Relaxed point defects in AlSi23C23N (Cm)

Each is one defect in a periodic cell, named by the atoms that it adds and removes. Nearby atoms may have rearranged, and its site needn't be the most stable one. Unless it was free, the lattice is the bulk crystal's, which may come from another functional.

Al in place of one N atom (Al4C69N2Si69, charge +3, atomic moments summing to 0.4 μB), loosely relaxed in r2SCAN:
144
Lattice="10.6675 0 -0.0001 5.3338 9.2397 -0.0001 -0.0028 0 15.1097" pbc="T T T"
Al 10.657 0 0.016
Si 8.048 1.521 0.001
Al 5.347 3.102 0.027
Si 10.629 3.102 0.004
Si 8.018 4.541 0.003
Si 13.354 4.696 0.001
Si 5.301 6.131 0.005
Al 10.682 6.132 0.027
Si 13.384 7.712 0.002
Si 10.727 9.228 0.078
Si 2.705 1.889 0.154
Si 8.041 7.356 0.172
C 8.006 1.541 1.878
C 2.669 1.562 1.944
C 10.663 3.084 1.892
C 7.994 4.59 1.883
C 13.329 4.64 1.882
C 5.332 6.148 1.894
C 13.341 7.69 1.878
C 10.665 9.233 1.925
C 5.343 3.07 1.971
C 10.68 6.161 1.972
C 8.011 7.66 1.969
C 5.368 9.236 1.96
Si 9.795 1.538 2.533
Si 4.448 4.611 2.542
Si 9.781 4.623 2.541
Si 4.462 7.695 2.533
Si 12.46 9.236 2.531
Si 4.472 1.552 2.572
Si 7.106 3.064 2.554
Si 12.417 3.118 2.556
Si 7.088 6.113 2.564
Si 12.441 6.169 2.555
Si 9.806 7.676 2.581
Si 7.108 9.232 2.553
C 4.438 1.533 4.439
C 9.772 1.544 4.416
C 7.115 3.072 4.43
C 12.438 3.091 4.423
C 4.433 4.622 4.423
C 9.767 4.615 4.423
C 7.103 6.144 4.429
C 12.452 6.165 4.43
C 9.775 7.704 4.446
C 15.107 7.694 4.416
C 7.123 9.239 4.428
C 12.447 9.238 4.41
Si 8.89 0 5.037
Si 6.221 1.536 5.048
Si 11.55 1.541 5.037
Si 3.55 3.083 5.046
Si 6.21 4.607 5.049
Si 11.545 4.632 5.044
Si 8.884 6.155 5.049
Si 6.216 7.697 5.039
Si 8.885 3.079 5.05
Si 14.22 6.161 5.051
Si 11.557 7.702 5.051
Si 8.888 9.238 5.063
C 3.545 0.001 6.947
C 8.878 0.001 6.925
C 6.212 1.538 6.936
C 11.543 1.546 6.928
C 3.543 3.083 6.932
C 8.875 3.081 6.933
C 6.208 4.614 6.93
C 11.543 4.629 6.926
C 8.877 6.159 6.934
C 14.211 6.162 6.935
C 6.21 7.697 6.929
C 11.548 7.705 6.938
Si 10.651 0.002 7.537
Si 2.653 1.546 7.541
Si 7.989 1.54 7.549
Si 10.649 3.095 7.539
Si 7.983 4.62 7.549
Si 13.317 4.624 7.548
Si 5.317 6.152 7.543
Si 7.987 7.698 7.541
Si 5.324 0.002 7.555
Si 5.32 3.079 7.552
Si 10.655 6.165 7.552
Si 13.324 7.703 7.551
C 10.647 0.004 9.444
C 2.642 1.549 9.448
C 7.981 1.54 9.447
C 10.637 3.107 9.438
C 7.974 4.623 9.444
C 13.308 4.623 9.444
C 5.306 6.144 9.447
C 7.977 7.696 9.449
C 13.316 7.706 9.447
C 5.317 0.003 9.477
C 5.313 3.079 9.454
C 10.647 6.168 9.452
Si 3.527 0.002 10
Si 11.516 1.575 9.996
Si 3.535 3.095 10.05
Si 8.858 3.086 10.05
Si 6.188 7.678 10.004
Si 8.865 0.003 10.062
Si 6.212 1.551 10.06
Si 6.205 4.611 10.067
Si 11.538 4.635 10.064
Si 8.869 6.149 10.05
Si 14.193 6.159 10.051
Si 11.547 7.694 10.059
C 11.494 1.606 11.916
C 3.529 3.1 11.948
C 8.857 3.085 11.936
C 8.864 6.143 11.949
C 14.195 6.161 11.937
C 6.172 7.66 11.937
C 3.508 0.001 11.987
C 8.87 0.002 11.958
C 6.216 1.546 11.979
C 6.202 4.609 11.979
C 11.535 4.64 11.977
C 11.554 7.698 11.976
Si 1.616 0.022 12.198
Si 4.456 1.621 12.534
Si 9.798 7.614 12.536
Si 7.105 0.001 12.587
Si 9.725 1.558 12.579
Si 7.115 3.083 12.573
Si 12.431 3.114 12.576
Si 4.419 4.642 12.59
Si 9.751 4.6 12.589
Si 7.101 6.134 12.585
Si 12.452 6.16 12.572
Si 15.063 7.688 12.581
Al 8.454 9.221 14.006
C 4.374 1.467 14.447
C 9.772 1.597 14.431
N 7.171 3.023 14.438
C 9.726 4.571 14.441
C 4.393 4.663 14.442
N 12.513 6.205 14.438
C 4.445 7.639 14.432
C 9.733 7.757 14.446
C 12.405 3.209 14.464
C 7.075 6.025 14.47
C 12.45 9.238 14.473

Al in place of one N atom (Al4C69N2Si69, charge +1, atomic moments summing to 0.5 μB), loosely relaxed in r2SCAN:
144
Lattice="10.6675 0 -0.0001 5.3338 9.2397 -0.0001 -0.0028 0 15.1097" pbc="T T T"
Al 5.339 3.072 0.011
Al 10.667 6.159 0.011
Si 10.706 9.219 0.053
Si 2.658 1.845 0.164
Si 7.954 7.439 0.205
C 8.027 1.535 1.87
C 10.683 3.082 1.889
C 2.679 4.641 1.881
C 8.011 4.583 1.884
C 5.354 6.144 1.892
C 13.362 7.691 1.87
C 5.401 9.233 1.938
C 10.674 9.229 1.918
C 2.689 1.577 1.979
C 5.362 3.065 1.964
C 10.7 6.157 1.967
C 8.037 7.63 2.03
Si 9.823 1.524 2.511
Si 7.124 3.058 2.541
Si 4.467 4.609 2.53
Si 9.799 4.621 2.529
Si 12.459 6.17 2.542
Si 4.491 7.704 2.511
Si 12.47 9.233 2.513
Si 4.482 1.552 2.567
Si 12.439 3.116 2.559
Si 7.114 6.106 2.574
Si 9.817 7.664 2.582
Si 7.134 9.224 2.557
C 4.456 1.531 4.441
C 9.79 1.541 4.406
C 7.13 3.068 4.423
C 12.449 3.095 4.429
C 4.448 4.619 4.418
C 9.781 4.615 4.417
C 7.112 6.133 4.442
C 12.467 6.166 4.423
C 4.456 7.694 4.406
C 7.138 9.238 4.44
C 12.461 9.237 4.402
C 9.797 7.701 4.453
Si 0.896 1.541 5.037
Si 6.236 1.534 5.044
Si 3.563 3.082 5.043
Si 8.9 3.075 5.04
Si 6.223 4.601 5.049
Si 11.559 4.635 5.041
Si 3.569 6.161 5.041
Si 8.897 6.154 5.049
Si 6.231 7.694 5.039
Si 11.573 7.702 5.049
Si 14.239 9.239 5.026
Si 8.905 9.237 5.064
C 3.559 0.001 6.945
C 8.89 0.002 6.917
C 6.226 1.538 6.931
C 11.553 1.549 6.925
C 3.555 3.083 6.929
C 8.886 3.081 6.924
C 6.218 4.61 6.929
C 11.554 4.634 6.921
C 3.555 6.162 6.927
C 8.889 6.158 6.933
C 6.221 7.696 6.927
C 11.562 7.705 6.935
Si 10.663 0.003 7.539
Si 2.665 1.545 7.546
Si 8.002 1.541 7.549
Si 10.659 3.1 7.536
Si 13.329 4.625 7.547
Si 5.328 6.15 7.545
Si 7.998 7.699 7.549
Si 5.339 0.003 7.559
Si 5.331 3.077 7.556
Si 7.994 4.62 7.55
Si 10.666 6.168 7.554
Si 13.337 7.705 7.551
C 10.656 0.007 9.433
C 2.651 1.55 9.439
C 7.992 1.543 9.445
C 10.642 3.117 9.418
C 7.981 4.626 9.443
C 13.316 4.624 9.441
C 5.314 6.145 9.435
C 7.986 7.7 9.442
C 13.328 7.707 9.445
C 5.33 0.006 9.461
C 5.322 3.079 9.454
C 10.655 6.173 9.451
Si 3.539 0.003 10.033
Si 11.523 1.582 10.001
Si 6.198 7.683 10.022
Si 8.882 0.005 10.065
Si 6.219 1.548 10.065
Si 3.539 3.089 10.055
Si 8.871 3.09 10.051
Si 6.21 4.616 10.071
Si 11.542 4.637 10.066
Si 8.873 6.16 10.058
Si 14.206 6.16 10.054
Si 11.554 7.702 10.063
C 3.535 0.001 11.94
C 11.484 1.632 11.86
C 3.533 3.094 11.949
C 8.861 3.092 11.935
C 14.2 6.159 11.936
C 6.171 7.662 11.899
C 8.88 0.005 11.956
C 6.22 1.547 11.98
C 6.207 4.612 11.981
C 11.54 4.647 11.976
C 8.867 6.153 11.951
C 11.558 7.702 11.974
Si 1.593 0.052 12.326
Si 4.442 1.588 12.538
Si 9.786 7.647 12.545
Si 7.115 0.002 12.586
Si 9.748 1.566 12.575
Si 7.119 3.082 12.578
Si 12.425 3.104 12.573
Si 4.421 4.635 12.591
Si 9.753 4.611 12.591
Si 7.097 6.156 12.592
Si 12.456 6.167 12.575
Si 15.088 7.686 12.577
Al 8.333 9.211 14.045
C 4.358 1.451 14.442
C 9.81 1.575 14.431
N 7.188 3.012 14.438
C 9.733 4.571 14.441
C 4.4 4.655 14.442
N 12.527 6.212 14.438
C 4.476 7.646 14.429
C 9.726 7.761 14.44
C 12.411 3.221 14.466
C 7.081 6.016 14.479
C 12.457 9.237 14.47
Si 8.079 1.507 15.096
Si 10.637 3.1 15.101
Si 8.021 4.552 15.107
Si 13.356 4.689 15.103
Si 5.312 6.126 15.102
Si 13.409 7.72 15.098
Al 5.535 9.22 15.056

Al in place of one N atom (Al4C69N2Si69, charge -1, atomic moments summing to 0.4 μB), relaxed in r2SCAN:
144
Lattice="10.6675 0 -0.0001 5.3338 9.2397 -0.0001 -0.0028 0 15.1097" pbc="T T T"
Al 5.35 3.102 0.007
Al 10.687 6.134 0.006
Si 2.787 1.799 0.114
Si 8.13 7.432 0.11
Al 15.619 9.238 0.157
C 5.324 -0.001 1.902
C 7.999 1.549 1.872
C 10.679 3.074 1.899
C 8.01 4.588 1.88
C 13.343 4.649 1.88
C 5.346 6.164 1.899
C 13.333 7.689 1.872
C 10.655 -0.001 2.048
C 2.71 1.599 1.986
C 5.36 3.088 1.975
C 10.694 6.15 1.974
C 8.044 7.639 1.984
Si 1.798 0 2.511
Si 7.104 0 2.498
Si 7.111 3.077 2.543
Si 12.454 3.109 2.542
Si 4.462 4.62 2.525
Si 9.796 4.62 2.525
Si 7.121 6.13 2.541
Si 12.445 6.163 2.543
Si 9.783 1.549 2.554
Si 4.477 1.563 2.563
Si 4.45 7.69 2.554
Si 9.811 7.677 2.563
C 1.796 0 4.42
C 7.121 0 4.397
C 4.459 1.536 4.445
C 9.772 1.556 4.435
C 7.128 3.077 4.427
C 12.445 3.097 4.426
C 4.443 4.625 4.42
C 9.776 4.615 4.42
C 7.111 6.143 4.425
C 12.461 6.163 4.427
C 4.439 7.684 4.435
C 9.793 7.705 4.445
Si 8.893 0.001 5.034
Si 0.894 1.543 5.032
Si 6.234 1.54 5.042
Si 3.561 3.083 5.039
Si 6.222 4.611 5.041
Si 11.556 4.631 5.042
Si 8.895 6.159 5.039
Si 6.228 7.698 5.031
Si 11.568 7.702 5.042
Si 3.565 0.001 5.051
Si 8.891 3.087 5.056
Si 3.557 6.155 5.056
C 3.561 0.001 6.934
C 8.887 0.001 6.92
C 6.232 1.541 6.925
C 11.554 1.547 6.919
C 3.557 3.084 6.924
C 8.885 3.086 6.934
C 6.221 4.611 6.924
C 11.555 4.63 6.923
C 8.891 6.158 6.924
C 14.219 6.156 6.934
C 6.221 7.695 6.919
C 11.565 7.701 6.925
Si 5.348 0.002 7.547
Si 10.665 0.002 7.54
Si 2.667 1.545 7.544
Si 10.661 3.096 7.542
Si 5.328 6.147 7.543
Si 8 7.698 7.544
Si 8.003 1.542 7.557
Si 5.333 3.076 7.557
Si 7.996 4.624 7.557
Si 13.329 4.619 7.557
Si 10.667 6.167 7.556
Si 13.337 7.701 7.556
C 5.357 0.002 9.426
C 10.661 0.001 9.426
C 2.661 1.547 9.423
C 8.001 1.542 9.445
C 5.328 3.072 9.45
C 10.651 3.109 9.419
C 7.988 4.627 9.445
C 13.322 4.615 9.445
C 5.316 6.133 9.419
C 10.662 6.17 9.45
C 7.995 7.696 9.423
C 13.335 7.701 9.444
Si 3.574 0.001 10.013
Si 11.538 1.57 10.018
Si 6.203 7.671 10.017
Si 8.891 0.001 10.069
Si 6.226 1.539 10.075
Si 3.546 3.075 10.073
Si 8.88 3.088 10.058
Si 6.214 4.611 10.073
Si 11.547 4.629 10.073
Si 8.88 6.166 10.073
Si 14.213 6.152 10.058
Si 11.56 7.701 10.074
C 3.597 0 11.85
C 11.517 1.6 11.865
C 8.874 3.088 11.934
C 14.208 6.151 11.934
C 6.182 7.638 11.863
C 8.889 0 11.955
C 6.223 1.541 11.973
C 3.545 3.076 11.957
C 6.213 4.603 11.972
C 11.546 4.636 11.973
C 8.879 6.164 11.958
C 11.558 7.699 11.971
Si 7.091 9.238 12.272
Si 7.112 -0.001 12.587
Si 4.425 1.527 12.592
Si 9.771 1.551 12.573
Si 7.118 3.073 12.571
Si 12.438 3.085 12.583
Si 4.426 4.62 12.595
Si 9.761 4.618 12.595
Si 7.104 6.153 12.583
Si 12.451 6.164 12.57
Si 4.437 7.687 12.572
Si 9.76 7.711 12.591
C 4.475 1.523 14.443
C 9.697 1.637 14.431
N 7.169 3.057 14.431
C 9.743 4.558 14.445
C 4.408 4.679 14.446
N 12.504 6.178 14.43
C 15.032 7.599 14.429
C 9.815 7.714 14.442
C 7.099 0 14.472
C 12.43 3.212 14.472
C 7.095 6.024 14.471
Al 7.115 9.232 14.46
Si 7.991 1.553 15.084
Si 10.651 3.086 15.103
Si 8.026 4.563 15.093
Si 13.36 4.671 15.093
Si 5.318 6.15 15.102
Si 13.323 7.683 15.084
Si 10.625 9.238 15.104

Al in place of one C atom (Al4C68N3Si69, charge -1), relaxed in r2SCAN:
144
Lattice="10.6675 0 -0.0001 5.3338 9.2397 -0.0001 -0.0028 0 15.1097" pbc="T T T"
Al 5.323 3.062 0.011
Al 10.656 6.167 0.009
Al 5.347 9.231 0.011
Al 2.661 1.523 1.897
C 8.011 1.553 1.874
C 10.583 3.133 1.882
C 8 4.613 1.868
C 13.324 4.731 1.867
C 5.319 6.149 1.886
C 7.982 7.622 1.867
C 13.325 7.689 1.868
C 10.743 9.206 1.879
C 5.44 3.13 1.969
C 10.666 6.175 1.97
C 15.917 9.179 1.974
Si 9.797 1.535 2.518
Si 7.157 3.095 2.539
Si 4.448 4.607 2.516
Si 9.754 4.658 2.52
Si 7.089 6.12 2.495
Si 12.42 6.205 2.533
Si 9.776 7.713 2.513
Si 15.078 7.664 2.527
Si 12.479 9.233 2.494
Si 4.718 1.556 2.631
Si 12.307 3.316 2.605
Si 6.956 9.006 2.655
C 7.127 0.003 4.402
C 9.78 1.548 4.417
C 7.14 3.079 4.435
C 4.433 4.619 4.415
C 9.766 4.628 4.423
C 7.102 6.148 4.402
C 12.444 6.172 4.43
C 9.766 7.716 4.413
C 15.096 7.675 4.429
C 4.497 1.537 4.512
C 12.417 3.131 4.492
C 7.087 9.187 4.527
Si 11.555 1.543 5.042
Si 3.554 3.081 5.042
Si 6.219 4.61 5.031
Si 8.879 6.168 5.03
Si 11.552 7.713 5.03
Si 14.233 9.236 5.031
Si 3.555 0.003 5.058
Si 6.256 1.541 5.075
Si 8.903 3.086 5.052
Si 11.536 4.651 5.075
Si 14.212 6.152 5.052
Si 6.2 7.666 5.079
C 3.557 -0.001 6.948
C 11.552 1.543 6.937
C 3.554 3.083 6.936
C 8.897 3.083 6.941
C 6.219 4.616 6.926
C 8.882 6.165 6.924
C 14.217 6.155 6.941
C 11.553 7.709 6.924
C 14.227 9.238 6.925
C 6.248 1.539 6.957
C 11.541 4.643 6.957
C 6.206 7.673 6.96
Si 5.34 0.005 7.563
Si 2.664 1.543 7.553
Si 8.018 1.54 7.565
Si 5.337 3.077 7.556
Si 10.669 3.088 7.566
Si 7.998 4.623 7.554
Si 13.325 4.622 7.559
Si 5.323 6.143 7.573
Si 10.656 6.178 7.562
Si 7.992 7.697 7.557
Si 13.331 7.702 7.554
Si 5.333 9.235 7.556
C 2.663 1.542 9.44
C 8.016 1.538 9.446
C 5.337 3.078 9.448
C 7.997 4.622 9.448
C 13.326 4.621 9.445
C 7.993 7.695 9.441
C 13.331 7.702 9.449
C 5.333 9.236 9.448
C 5.341 0.003 9.457
C 10.669 3.086 9.461
C 5.326 6.143 9.464
C 10.657 6.176 9.451
Si 8.886 9.236 10.046
Si 0.889 1.537 10.066
Si 6.242 1.544 10.061
Si 3.554 3.082 10.059
Si 8.889 3.081 10.067
Si 6.222 4.608 10.082
Si 11.551 4.637 10.064
Si 8.882 6.164 10.074
Si 14.212 6.155 10.068
Si 6.216 7.688 10.061
Si 11.557 7.701 10.081
Si 14.227 9.238 10.075
C 6.253 1.546 11.943
C 3.555 3.081 11.932
C 8.889 3.081 11.942
C 11.547 4.647 11.948
C 14.212 6.155 11.942
C 6.212 7.682 11.944
C 8.885 9.234 11.908
C 0.891 1.531 11.957
C 6.223 4.603 11.982
C 8.882 6.163 11.955
C 11.558 7.699 11.981
C 14.228 9.236 11.956
Si 4.464 1.532 12.528
Si 12.438 3.102 12.539
Si 7.114 9.209 12.513
Si 7.123 0.002 12.584
Si 9.777 1.542 12.593
Si 7.133 3.074 12.577
Si 4.43 4.615 12.594
Si 9.767 4.621 12.587
Si 7.109 6.152 12.583
Si 12.455 6.162 12.576
Si 9.764 7.709 12.591
Si 15.101 7.687 12.589
C 4.471 1.482 14.337
N 7.146 9.173 14.313
C 9.76 1.591 14.444
N 7.182 3.073 14.433
C 12.412 3.125 14.384
C 9.744 4.575 14.432
C 4.404 4.661 14.446
N 12.501 6.165 14.43
C 4.414 7.64 14.435
C 9.738 7.761 14.443
C 7.114 0.002 14.463
C 7.094 6.148 14.462
Si 2.685 1.514 14.811
Si 5.312 0.011 15.088
Si 8.039 1.537 15.099
Si 10.644 3.092 15.091
Si 2.68 4.618 15.092
Si 8.027 4.619 15.096
Si 5.298 6.15 15.098
Si 8.012 7.692 15.086
Si 13.363 7.701 15.096

Si in place of one N atom (Al3C69N2Si70, charge +1), loosely relaxed in r2SCAN:
144
Lattice="10.6675 0 -0.0001 5.3338 9.2397 -0.0001 -0.0028 0 15.1097" pbc="T T T"
Al 5.331 3.091 0.011
Si 10.641 3.103 0.003
Si 5.326 6.138 0.001
Al 10.691 6.13 0.009
Si 10.624 9.222 0.014
Al 10.367 0.022 0.147
Si 8.114 7.426 0.124
Si 2.729 1.831 0.153
C 8.006 1.546 1.872
C 10.676 3.08 1.899
C 8.005 4.591 1.878
C 13.341 4.645 1.88
C 5.345 6.156 1.896
C 13.342 7.691 1.871
C 10.657 9.236 1.904
C 0.015 0 2.024
C 2.693 1.591 1.98
C 5.354 3.076 1.967
C 10.691 6.154 1.97
C 8.034 7.648 1.97
Si 7.109 0 2.508
Si 7.111 3.074 2.546
Si 4.46 4.614 2.533
Si 9.792 4.624 2.533
Si 12.445 6.164 2.547
Si 7.135 9.235 2.546
Si 4.477 1.555 2.571
Si 9.79 1.555 2.556
Si 12.44 3.115 2.559
Si 7.113 6.126 2.551
Si 4.458 7.682 2.551
Si 9.811 7.677 2.571
C 1.799 -0.001 4.429
C 7.119 0 4.397
C 4.454 1.536 4.443
C 9.775 1.551 4.429
C 7.126 3.076 4.424
C 12.445 3.097 4.429
C 4.443 4.624 4.419
C 9.776 4.615 4.42
C 7.112 6.143 4.424
C 12.461 6.164 4.425
C 4.442 7.689 4.427
C 9.79 7.703 4.443
Si 8.892 0.001 5.037
Si 0.893 1.544 5.039
Si 6.233 1.54 5.043
Si 3.561 3.084 5.045
Si 6.222 4.61 5.044
Si 11.554 4.632 5.046
Si 8.894 6.157 5.044
Si 6.227 7.696 5.037
Si 11.567 7.701 5.044
Si 3.569 0 5.06
Si 8.891 3.085 5.056
Si 3.558 6.156 5.055
C 3.56 0.001 6.938
C 8.886 0.001 6.921
C 6.228 1.541 6.924
C 11.554 1.546 6.922
C 3.556 3.084 6.926
C 8.886 3.083 6.934
C 6.22 4.613 6.924
C 11.554 4.629 6.925
C 3.553 6.158 6.933
C 8.89 6.157 6.925
C 6.22 7.696 6.92
C 11.563 7.701 6.925
Si 5.346 0.002 7.545
Si 10.663 0.002 7.54
Si 2.665 1.546 7.542
Si 10.661 3.094 7.544
Si 5.328 6.149 7.543
Si 7.999 7.696 7.541
Si 8 1.541 7.554
Si 5.332 3.077 7.554
Si 7.995 4.622 7.554
Si 13.329 4.621 7.554
Si 10.666 6.166 7.554
Si 13.335 7.701 7.553
C 5.351 0.001 9.433
C 10.66 0.002 9.432
C 2.658 1.546 9.427
C 7.996 1.541 9.446
C 5.326 3.075 9.45
C 10.651 3.104 9.429
C 7.988 4.625 9.444
C 13.321 4.617 9.445
C 5.318 6.139 9.428
C 10.66 6.168 9.45
C 7.992 7.695 9.423
C 13.332 7.701 9.444
Si 11.537 1.568 10.015
Si 6.205 7.673 10.012
Si 8.902 9.237 9.996
Si 8.884 0.001 10.061
Si 6.22 1.542 10.067
Si 3.545 3.079 10.062
Si 8.876 3.087 10.052
Si 6.214 4.611 10.066
Si 11.547 4.631 10.068
Si 8.88 6.162 10.062
Si 14.212 6.155 10.051
Si 11.558 7.699 10.065
C 11.524 1.585 11.888
C 8.871 3.085 11.935
C 14.21 6.156 11.935
C 6.193 7.656 11.885
C 8.918 9.234 11.854
C 8.883 0.001 11.954
C 6.213 1.543 11.98
C 3.54 3.081 11.954
C 6.212 4.606 11.974
C 11.545 4.638 11.977
C 8.878 6.16 11.953
C 11.555 7.698 11.972
Si 1.752 0.001 12.28
Si 7.107 0 12.58
Si 4.409 1.533 12.56
Si 9.762 1.551 12.562
Si 7.114 3.073 12.561
Si 12.438 3.094 12.574
Si 4.426 4.624 12.585
Si 9.758 4.616 12.588
Si 7.11 6.147 12.574
Si 12.455 6.168 12.559
Si 9.761 7.697 12.57
Si 15.102 7.692 12.556
Si 1.977 -0.001 14.412
C 4.372 1.466 14.435
C 9.73 1.623 14.428
N 7.161 3.039 14.434
C 9.733 4.561 14.443
C 4.404 4.673 14.442
N 12.524 6.194 14.432
C 4.431 7.629 14.425
C 9.786 7.719 14.434
C 7.095 0.004 14.473
C 12.421 3.205 14.476
C 7.099 6.042 14.473
Si 7.997 1.545 15.094
Si 8.019 4.557 15.099
Si 13.36 4.684 15.101
Si 13.339 7.702 15.095

Si in place of one N atom (Al3C69N2Si70, charge +3), loosely relaxed in r2SCAN:
144
Lattice="10.6675 0 -0.0001 5.3338 9.2397 -0.0001 -0.0028 0 15.1097" pbc="T T T"
Al 5.331 3.099 0.011
Si 10.625 3.099 0.009
Si 8.012 4.555 -0.001
Si 5.293 6.134 0.009
Al 10.653 6.148 0.007
Si 10.687 9.235 0.063
Al 15.926 9.236 0.068
Si 2.742 1.926 0.266
Si 8.047 7.344 0.272
C 8.007 1.542 1.871
C 10.665 3.087 1.897
C 7.993 4.594 1.879
C 13.327 4.64 1.878
C 5.334 6.148 1.898
C 13.344 7.693 1.871
C 10.659 9.236 1.918
C 2.68 1.583 2.017
C 5.342 3.061 1.956
C 10.679 6.174 1.954
C 8.017 7.647 2.032
C 5.368 9.238 1.987
Si 9.793 1.543 2.545
Si 7.109 3.063 2.548
Si 4.449 4.61 2.54
Si 9.783 4.628 2.538
Si 12.444 6.174 2.548
Si 4.462 7.693 2.545
Si 12.461 9.237 2.525
Si 4.484 1.551 2.6
Si 12.412 3.133 2.587
Si 7.082 6.101 2.593
Si 9.818 7.681 2.602
Si 7.105 9.235 2.589
C 1.797 0 4.446
C 7.123 -0.001 4.402
C 9.779 1.547 4.419
C 7.126 3.075 4.419
C 12.443 3.097 4.439
C 4.443 4.619 4.416
C 9.777 4.62 4.416
C 7.108 6.14 4.444
C 12.46 6.162 4.419
C 4.446 7.692 4.419
C 4.455 1.534 4.451
C 9.791 7.704 4.454
Si 8.899 0 5.039
Si 6.24 1.54 5.048
Si 11.555 1.545 5.049
Si 8.895 3.083 5.05
Si 11.575 7.699 5.049
Si 3.569 0 5.072
Si 3.561 3.085 5.052
Si 6.219 4.603 5.055
Si 11.554 4.636 5.052
Si 3.562 6.158 5.051
Si 8.895 6.154 5.054
Si 6.222 7.695 5.05
C 3.568 0.001 6.94
C 8.897 0.001 6.921
C 6.239 1.543 6.921
C 11.557 1.546 6.925
C 3.562 3.086 6.926
C 8.896 3.083 6.929
C 6.225 4.611 6.93
C 11.559 4.629 6.928
C 3.562 6.159 6.93
C 8.896 6.155 6.928
C 6.224 7.695 6.927
C 11.573 7.698 6.922
Si 0.004 0.002 7.543
Si 5.363 0.001 7.529
Si 2.67 1.549 7.532
Si 8.012 1.541 7.548
Si 10.67 3.093 7.545
Si 2.669 4.624 7.548
Si 8.002 4.618 7.549
Si 5.337 6.15 7.547
Si 8.004 7.693 7.534
Si 13.346 7.701 7.548
Si 5.339 3.076 7.55
Si 10.674 6.166 7.55
C 0.007 0.002 9.439
C 5.378 0.001 9.408
C 8.013 1.541 9.443
C 2.669 1.551 9.414
C 5.338 3.076 9.449
C 10.667 3.099 9.44
C 7.999 4.618 9.442
C 13.333 4.625 9.441
C 5.335 6.146 9.442
C 10.672 6.166 9.448
C 8.004 7.693 9.417
C 13.348 7.701 9.443
Si 3.593 0.002 9.927
Si 6.24 1.542 10.04
Si 11.555 1.56 10.013
Si 3.554 3.086 10.036
Si 8.891 3.082 10.046
Si 3.558 6.159 10.047
Si 8.888 6.155 10.037
Si 6.223 7.684 10.016
Si 11.575 7.699 10.04
Si 8.898 0.001 10.057
Si 6.228 4.612 10.061
Si 11.562 4.629 10.06
C 3.631 0.001 11.77
C 11.55 1.57 11.913
C 3.551 3.091 11.939
C 8.888 3.079 11.937
C 3.557 6.164 11.937
C 8.884 6.152 11.941
C 6.221 7.678 11.918
C 8.894 0.001 11.957
C 6.236 1.546 11.971
C 6.226 4.611 11.983
C 11.561 4.631 11.982
C 11.572 7.694 11.969
Si 1.806 0.007 12.28
Si 4.44 1.552 12.456
Si 12.469 6.161 12.55
Si 9.776 7.688 12.459
Si 7.122 -0.001 12.568
Si 9.778 1.544 12.564
Si 1.785 3.085 12.562
Si 7.132 3.078 12.55
Si 4.435 4.631 12.572
Si 9.768 4.609 12.572
Si 7.118 6.157 12.566
Si 4.447 7.698 12.564
Si 8.166 9.235 14.219
C 4.257 1.384 14.403
C 9.769 1.595 14.431
N 7.149 3.031 14.432
C 9.72 4.578 14.436
C 4.384 4.658 14.435
N 12.492 6.202 14.432
C 4.439 7.638 14.431
C 9.597 7.851 14.399
C 12.407 3.155 14.474
C 7.071 6.081 14.477
C 12.423 9.237 14.467
Si 8.032 1.523 15.105
Si 13.34 4.691 15.106
Si 13.368 7.712 15.106
